Relaxed point defects in InSiTe3 (P-31m)

Each is one defect in a periodic cell, named by the atoms that it adds and removes. Nearby atoms may have rearranged, and its site needn't be the most stable one. Unless it was free, the lattice is the bulk crystal's, which may come from another functional.

Ge in place of one In atom (GeIn19Si20Te60, charge +1), relaxed in r2SCAN+rVV10:
100
Lattice="10.6146 -6.1283 -7.2124 7.0764 12.2567 -7.2124 14.1528 0 7.2124" pbc="T T T"
Si 17.71 6.156 -13.268
Te 16.493 4.093 -12.527
Te 20.108 6.132 -12.534
Te 15.32 2.064 -9.11
Te 11.819 4.036 -9.111
Te 18.889 4.038 -9.109
Te 15.297 6.141 -9.119
Te 22.377 6.137 -9.108
Te 11.813 8.19 -9.112
Te 18.894 8.204 -9.106
Si 14.141 -0.023 -8.373
Si 10.607 6.118 -8.372
Si 17.696 6.126 -8.375
Si 24.78 6.131 -8.369
Ge 10.617 -2.045 -7.215
In 17.685 2.045 -7.209
In 24.766 2.048 -7.212
In 10.614 2.054 -7.21
In 14.153 4.097 -7.217
In 21.23 4.083 -7.214
In 14.149 8.171 -7.212
In 21.226 8.174 -7.21
In 10.623 10.202 -7.213
Si 14.128 0.003 -6.06
Si 10.613 6.123 -6.06
Si 17.691 6.127 -6.063
Si 24.778 6.138 -6.055
Si 21.232 0.003 -6.05
Te 9.475 -3.961 -5.373
Te 12.858 -2.063 -5.375
Te 9.519 -0.091 -5.367
Te 16.487 -4.03 -5.325
Te 20.044 -2.075 -5.302
Te 16.528 -0.02 -5.318
Te 23.638 -0.001 -5.321
Te 12.945 2.092 -5.322
Te 20.025 2.083 -5.315
Te 27.099 2.068 -5.305
Te 9.401 4.05 -5.316
Te 16.484 4.05 -5.325
Te 23.578 4.059 -5.321
Te 13.014 6.122 -5.32
Te 20.092 6.123 -5.321
Te 27.185 6.121 -5.315
Te 5.942 6.15 -5.306
Te 9.412 8.211 -5.322
Te 16.489 8.207 -5.321
Te 23.567 8.216 -5.318
Te 12.949 10.181 -5.317
Te 18.895 -4.038 -1.896
Te 8.266 -2.082 -1.889
Te 15.344 -2.076 -1.898
Te 4.658 -0.004 -1.902
Te 11.747 -0.002 -1.89
Te 18.857 -0.021 -1.892
Te 8.282 2.067 -1.907
Te 15.362 2.072 -1.9
Te 22.439 2.085 -1.887
Te 4.746 4.036 -1.895
Te 11.81 4.043 -1.892
Te 18.905 4.043 -1.887
Te 8.203 6.121 -1.881
Te 15.297 6.132 -1.892
Te 22.36 6.142 -1.902
Te 11.808 8.203 -1.895
Te 18.896 8.209 -1.887
Te 15.357 10.173 -1.898
Te 22.436 10.213 -1.898
Te 22.532 -2.076 -1.834
Te 25.867 -0.086 -1.848
Si 7.065 0.005 -1.162
Si 14.15 0.005 -1.156
Si 21.259 0.001 -1.153
Si 10.613 6.127 -1.15
Si 17.698 6.127 -1.149
In 21.217 -4.093 0.004
In 17.686 -2.052 0.004
In 10.614 -2.048 0.002
In 3.544 2.04 -0.007
In 10.61 2.046 0.003
In 17.698 2.04 0
In 7.089 4.078 -0.002
In 14.164 4.082 -0.003
In 21.229 4.107 -0.001
In 21.231 8.186 0
In 17.681 10.204 -0.001
Si 7.063 0.002 1.151
Si 14.151 0.005 1.157
Si 21.244 -0.027 1.162
Si 17.696 6.125 1.163
Te 12.952 -2.07 1.897
Te 20.025 -2.088 1.896
Te 9.465 0.008 1.894
Te 16.555 0.006 1.897
Te 12.955 2.092 1.89
Te 20.062 2.068 1.895
Te 16.51 4.042 1.896
Te 11.737 0.001 5.319
Te 15.291 2.155 5.368
Si 14.135 0.023 6.057

Ge in place of one In atom (GeIn19Si20Te60, charge -1), relaxed in r2SCAN+rVV10:
100
Lattice="10.6146 -6.1283 -7.2124 7.0764 12.2567 -7.2124 14.1528 0 7.2124" pbc="T T T"
Si 17.686 6.145 -13.267
Te 16.509 4.047 -12.528
Te 20.091 6.122 -12.54
Te 15.362 2.074 -9.109
Te 11.807 4.035 -9.103
Te 18.893 4.045 -9.101
Te 15.291 6.129 -9.1
Te 22.376 6.134 -9.103
Te 11.809 8.203 -9.097
Te 18.894 8.203 -9.106
Si 14.136 -0.001 -8.375
Si 10.618 6.119 -8.361
Si 17.693 6.128 -8.363
Si 24.779 6.145 -8.363
In 14.09 -4.044 -7.222
Ge 10.61 -2.043 -7.213
In 10.616 1.969 -7.22
In 17.687 2.037 -7.218
In 24.773 2.054 -7.208
In 14.152 4.073 -7.22
In 21.239 4.089 -7.212
In 28.325 4.097 -7.203
In 14.146 8.172 -7.209
In 21.237 8.178 -7.21
In 10.606 10.219 -7.215
Si 14.147 -0.014 -6.064
Si 21.228 0.001 -6.062
Si 10.613 6.117 -6.051
Si 17.694 6.128 -6.052
Si 24.781 6.136 -6.052
Te 16.47 -4.052 -5.318
Te 9.423 -4.045 -5.292
Te 12.946 -2.068 -5.307
Te 20.023 -2.071 -5.321
Te 9.478 0.001 -5.303
Te 16.556 0.007 -5.324
Te 23.627 0.006 -5.314
Te 12.964 2.079 -5.331
Te 20.026 2.083 -5.326
Te 27.117 2.089 -5.321
Te 9.432 4.033 -5.316
Te 16.499 4.052 -5.315
Te 23.578 4.06 -5.317
Te 5.943 6.126 -5.324
Te 13.017 6.124 -5.319
Te 20.096 6.139 -5.314
Te 27.18 6.149 -5.316
Te 9.419 8.201 -5.313
Te 16.487 8.207 -5.317
Te 23.572 8.214 -5.313
Te 12.957 10.182 -5.319
Te 18.912 -4.047 -1.889
Te 8.275 -2.08 -1.889
Te 15.36 -2.074 -1.892
Te 22.426 -2.076 -1.909
Te 4.67 0.014 -1.893
Te 11.754 0.004 -1.899
Te 18.83 0.015 -1.893
Te 25.907 -0.012 -1.918
Te 8.274 2.076 -1.896
Te 15.354 2.081 -1.888
Te 22.42 2.073 -1.89
Te 11.816 4.045 -1.893
Te 18.884 4.048 -1.895
Te 4.748 4.059 -1.899
Te 8.223 6.135 -1.91
Te 15.287 6.142 -1.895
Te 22.367 6.124 -1.884
Te 11.826 8.203 -1.897
Te 18.893 8.203 -1.898
Te 15.36 10.185 -1.885
Te 22.419 10.166 -1.889
Si 7.067 0.001 -1.155
Si 14.154 0.003 -1.152
Si 21.234 -0.01 -1.152
Si 10.617 6.131 -1.162
Si 17.691 6.131 -1.163
In 21.297 -4.038 0.013
In 10.612 -2.041 -0.002
In 17.704 -2.035 0
In 10.606 2.046 -0.001
In 17.694 2.042 0.005
In 7.065 4.082 -0.001
In 14.152 4.089 0.002
In 21.24 4.067 0.008
In 21.232 8.175 0.004
Si 17.695 6.132 1.148
Si 7.069 0.009 1.156
Si 14.15 0.005 1.16
Si 21.244 0.002 1.159
Te 12.951 -2.073 1.894
Te 20.024 -2.059 1.901
Te 9.473 0.002 1.893
Te 16.544 0.004 1.907
Te 12.943 2.085 1.893
Te 20.019 2.078 1.892
Te 16.492 4.058 1.893
Te 11.759 -0.005 5.326
Te 15.343 2.079 5.3
Si 14.161 0.014 6.059

Ge in place of one In atom (GeIn19Si20Te60, atomic moments summing to 0.6 μB), relaxed in r2SCAN+rVV10:
100
Lattice="10.6146 -6.1283 -7.2124 7.0764 12.2567 -7.2124 14.1528 0 7.2124" pbc="T T T"
Si 17.697 6.15 -13.268
Te 16.496 4.071 -12.528
Te 20.098 6.124 -12.537
Te 15.342 2.068 -9.11
Te 11.813 4.037 -9.105
Te 18.889 4.039 -9.104
Te 15.292 6.134 -9.111
Te 22.376 6.135 -9.107
Te 11.812 8.197 -9.105
Te 18.894 8.202 -9.106
Si 14.14 -0.012 -8.372
Si 10.613 6.12 -8.367
Si 17.693 6.126 -8.37
Si 24.779 6.137 -8.367
In 14.129 -4.068 -7.215
Ge 10.616 -2.044 -7.215
In 10.614 2.016 -7.215
In 17.684 2.039 -7.214
In 24.77 2.05 -7.211
In 14.153 4.083 -7.219
In 21.233 4.085 -7.214
In 14.149 8.171 -7.211
In 21.232 8.175 -7.212
In 10.614 10.21 -7.215
Si 14.139 -0.005 -6.061
Si 21.231 0.002 -6.056
Si 10.613 6.122 -6.055
Si 17.693 6.127 -6.059
Si 24.779 6.136 -6.055
Te 9.449 -3.999 -5.342
Te 16.481 -4.042 -5.322
Te 12.903 -2.066 -5.343
Te 20.034 -2.074 -5.312
Te 9.5 -0.043 -5.34
Te 16.543 -0.008 -5.319
Te 23.633 0.003 -5.319
Te 12.955 2.086 -5.327
Te 20.024 2.082 -5.322
Te 27.106 2.08 -5.313
Te 9.415 4.043 -5.32
Te 16.491 4.051 -5.323
Te 23.577 4.059 -5.321
Te 5.942 6.137 -5.317
Te 13.016 6.123 -5.322
Te 20.095 6.13 -5.32
Te 27.183 6.133 -5.316
Te 9.415 8.207 -5.318
Te 16.489 8.207 -5.321
Te 23.569 8.214 -5.319
Te 12.953 10.182 -5.32
Te 18.903 -4.042 -1.892
Te 8.271 -2.081 -1.889
Te 15.354 -2.075 -1.894
Te 22.484 -2.075 -1.866
Te 4.664 0.007 -1.895
Te 11.751 0.001 -1.893
Te 18.844 -0.005 -1.894
Te 25.887 -0.049 -1.877
Te 8.279 2.072 -1.899
Te 15.359 2.076 -1.892
Te 22.43 2.081 -1.891
Te 4.748 4.047 -1.893
Te 11.815 4.045 -1.892
Te 18.893 4.046 -1.89
Te 8.214 6.128 -1.895
Te 15.291 6.136 -1.893
Te 22.364 6.135 -1.892
Te 11.818 8.203 -1.896
Te 18.893 8.206 -1.891
Te 15.358 10.179 -1.891
Te 22.427 10.188 -1.896
Si 7.068 0.003 -1.159
Si 14.153 0.004 -1.153
Si 21.248 -0.003 -1.153
Si 10.616 6.13 -1.156
Si 17.693 6.129 -1.156
In 21.254 -4.069 0.005
In 10.614 -2.045 0
In 17.696 -2.041 0.002
In 10.611 2.046 0.001
In 17.696 2.04 0.002
In 7.079 4.082 -0.001
In 14.159 4.086 0
In 21.232 4.087 0.002
In 21.231 8.182 0.002
In 17.695 10.214 0.003
Si 7.069 0.004 1.153
Si 14.152 0.005 1.159
Si 21.245 -0.009 1.159
Si 17.694 6.13 1.155
Te 12.952 -2.072 1.893
Te 20.026 -2.072 1.896
Te 9.471 0.004 1.893
Te 16.551 0.005 1.902
Te 12.951 2.089 1.891
Te 20.039 2.074 1.892
Te 16.501 4.051 1.893
Te 11.75 -0.005 5.322
Te 15.321 2.118 5.342
Si 14.151 0.017 6.058

Ge in place of one In atom (GeIn9Si10Te30, charge +1), relaxed in HSE06:
50
Lattice="-3.5382 -6.1283 7.2124 -10.6146 6.1283 0 -10.6146 -6.1283 -7.2124" pbc="T T T"
Si -10.586 -6.1 -6.078
Te -11.73 -3.963 -5.402
Te -18.799 0.011 -5.363
Te -15.324 -2.097 -5.327
Te -20.063 -6.164 -1.88
Te -9.466 -4.067 -1.889
Te -16.493 -4.045 -1.885
Te -20.029 -2.095 -1.88
Te -12.948 -2.083 -1.886
Te -5.913 -2.093 -1.907
Te -16.558 0.001 -1.87
Te -9.473 0.013 -1.865
Te -12.96 2.05 -1.905
Te -13.05 -10.075 -1.82
Te -16.378 -8.184 -1.819
Te -13.056 -6.229 -1.815
Si -10.628 -6.154 -1.152
Si -7.068 -0.002 -1.155
Si -17.662 -6.122 -1.147
Si -14.158 -0.013 -1.147
Ge -14.155 -8.178 -0.005
In -21.185 -4.095 -0.011
In -14.144 -4.063 -0.009
In -7.088 -4.089 0.009
In -3.545 -2.068 -0.021
In -17.68 -2.034 0.005
In -10.61 -2.031 0.012
In -3.551 2.036 -0.009
In -10.604 2.062 -0.011
In -7.073 4.066 0.001
Si -10.637 -6.127 1.147
Si -7.056 0.01 1.146
Si -17.671 -6.156 1.156
Si -14.137 -0.01 1.156
Te -11.899 -8.198 1.814
Te -15.234 -6.24 1.801
Te -8.244 -6.151 1.883
Te -18.835 -4.063 1.901
Te -4.724 -4.061 1.878
Te -11.813 -4.042 1.879
Te -15.336 -2.082 1.898
Te -8.233 -2.068 1.898
Te -11.743 0.032 1.89
Te -4.649 -0.016 1.861
Te -8.26 2.081 1.888
Te -11.786 4.092 1.871
Te -5.965 -6.122 5.335
Te -9.44 -4.044 5.311
Te -12.957 -2.023 5.302
Si -14.179 0.03 6.043

Ge in place of one In atom (GeIn9Si10Te30, charge -1), relaxed in HSE06:
50
Lattice="-3.5382 -6.1283 7.2124 -10.6146 6.1283 0 -10.6146 -6.1283 -7.2124" pbc="T T T"
Si -10.601 -6.111 -6.059
Te -11.777 -4.053 -5.279
Te -15.325 -2.052 -5.333
Te -18.816 -0.007 -5.344
Te -12.955 -10.191 -1.924
Te -16.497 -8.195 -1.909
Te -20.093 -6.099 -1.871
Te -13.005 -6.121 -1.934
Te -16.514 -4.058 -1.892
Te -9.413 -4.054 -1.895
Te -20.024 -2.059 -1.901
Te -12.958 -2.084 -1.889
Te -5.857 -2.068 -1.879
Te -16.539 0.004 -1.877
Te -9.456 0.008 -1.878
Te -12.961 2.078 -1.872
Si -17.689 -6.139 -1.152
Si -10.63 -6.127 -1.171
Si -14.143 -0.005 -1.151
Si -7.058 0.01 -1.153
In -17.587 -10.16 0.014
In -21.207 -8.157 -0.012
Ge -14.142 -8.169 -0.004
In -14.131 -4.166 -0.012
In -7.061 -4.085 -0.01
In -21.28 -4.044 -0.017
In -17.688 -2.063 -0.002
In -10.609 -2.06 -0.017
In -3.52 -2.036 0.018
In -10.592 2.046 0.007
Si -10.603 -6.152 1.13
Si -17.66 -6.11 1.147
Si -14.137 -0.014 1.148
Si -7.047 0.003 1.147
Te -8.195 -6.13 1.848
Te -11.772 -8.208 1.904
Te -15.283 -6.121 1.899
Te -18.898 -4.051 1.868
Te -11.768 -4.067 1.878
Te -4.72 -4.068 1.889
Te -15.307 -2.101 1.866
Te -8.241 -2.072 1.872
Te -11.734 -0.022 1.866
Te -4.65 0.018 1.873
Te -8.243 2.073 1.886
Te -11.774 4.052 1.888
Te -5.919 -6.129 5.346
Te -9.393 -4.051 5.341
Te -12.95 -2.081 5.34
Si -14.133 0.014 6.065
